Relaxed surfaces of BiSc2YS6 (R3)

Miller indices refer to the conventional cell with roughly a = 6.7 Å, c = 18.1 Å. A slab's termination, or an adsorbate's site, needn't be the most stable one. Unless it was free, the lattice is the bulk crystal's, which may come from another functional.

A (0001) slab (3 Bi, 18 S, 6 Sc and 3 Y atoms), relaxed in r2SCAN with the first 15 atoms held:
30
Lattice="6.7436 0 0 -3.3718 5.8402 0 0 0 32.5695" pbc="T T F"
Sc 0 0 12.999
Y 0 3.893 13.61
S 4.696 0.181 14.671
S 1.18 1.683 14.671
S 4.239 3.976 14.671
Sc 3.372 1.947 15.987
Bi 0 0 16.59
S 2.584 0.095 17.663
S 5.369 2.19 17.663
S 2.162 3.555 17.663
Sc 0 3.893 18.959
Y 3.372 1.947 19.571
S 0.868 2.03 20.631
S -2.048 4.074 20.631
S 1.18 5.577 20.631
S 1.203 2.109 8.59
S -2.147 3.744 8.59
S 0.944 5.828 8.59
Y 0 0 9.653
Sc 0 3.893 9.903
Bi 3.372 1.947 10.074
S -0.719 1.979 11.634
S 2.018 4.228 11.634
S -1.298 5.474 11.634
Sc 0 0 22.153
Bi 0 3.893 22.639
Sc 3.372 1.947 22.912
S 2.019 0.139 23.734
S 5.614 1.679 23.734
S 2.483 4.022 23.734

A (0001) slab (3 Bi, 18 S, 6 Sc and 3 Y atoms), relaxed in r2SCAN with the first 15 atoms held:
30
Lattice="6.7436 0 0 -3.3718 5.8402 0 0 0 32.5776" pbc="T T F"
Sc 0 0 13.007
Bi 0 3.893 13.61
S 1.998 0.243 14.683
S 5.534 1.608 14.683
S 2.584 3.988 14.683
Sc 3.372 1.947 15.979
Y 0 0 16.591
S 4.239 0.083 17.651
S 1.324 2.127 17.651
S 4.552 3.63 17.651
Sc 0 3.893 18.967
Bi 3.372 1.947 19.571
S -0.788 2.042 20.643
S 1.998 4.137 20.643
S -1.21 5.502 20.643
Bi 0 0 7.854
S 2.388 0.01 8.766
S 5.541 2.063 8.766
S 2.187 3.767 8.766
Sc 0 3.893 10.092
Y 3.372 1.947 10.479
S 0.936 2.039 11.721
S -2.074 4.01 11.721
S 1.138 5.632 11.721
Sc 0 0 22.188
Y 0 3.893 22.589
Sc 3.372 1.947 22.783
S 4.665 0.124 23.652
S 1.147 1.738 23.652
S 4.303 3.978 23.652

A (01-12) slab (3 Bi, 18 S, 6 Sc and 3 Y atoms), relaxed in r2SCAN with the first 10 atoms held:
30
Lattice="6.7436 0 0 0 7.1193 0 0 0 28.0483" pbc="T T F"
S 4.552 1.46 12.539
S 5.534 4.989 12.609
Sc 0 2.706 13.039
Sc 3.372 6.259 13.034
S 1.324 0.638 13.797
S 1.998 4.242 13.751
Bi 3.372 2.146 14.998
Y 0 5.706 14.998
S 5.956 3.097 15.505
S 4.239 6.639 15.509
S 1.202 4.614 7.64
S 2.207 1.047 7.695
Sc 0.234 2.327 8.33
Sc 3.219 5.916 8.306
S 5.379 0.303 8.628
S 4.749 3.826 8.721
Bi 6.709 5.379 9.915
Y 3.46 1.795 10.031
S 2.587 6.307 10.63
S 0.948 2.69 10.652
S 2.065 1.7 17.405
S 1.16 5.384 17.49
Sc 6.664 3.014 17.986
Sc 3.443 6.563 17.971
S 5.371 1.002 18.682
S 4.676 4.492 18.715
Y 3.213 2.443 19.622
Bi 0.31 5.98 19.885
S 0.888 3.428 20.401
S 2.667 7.003 20.396
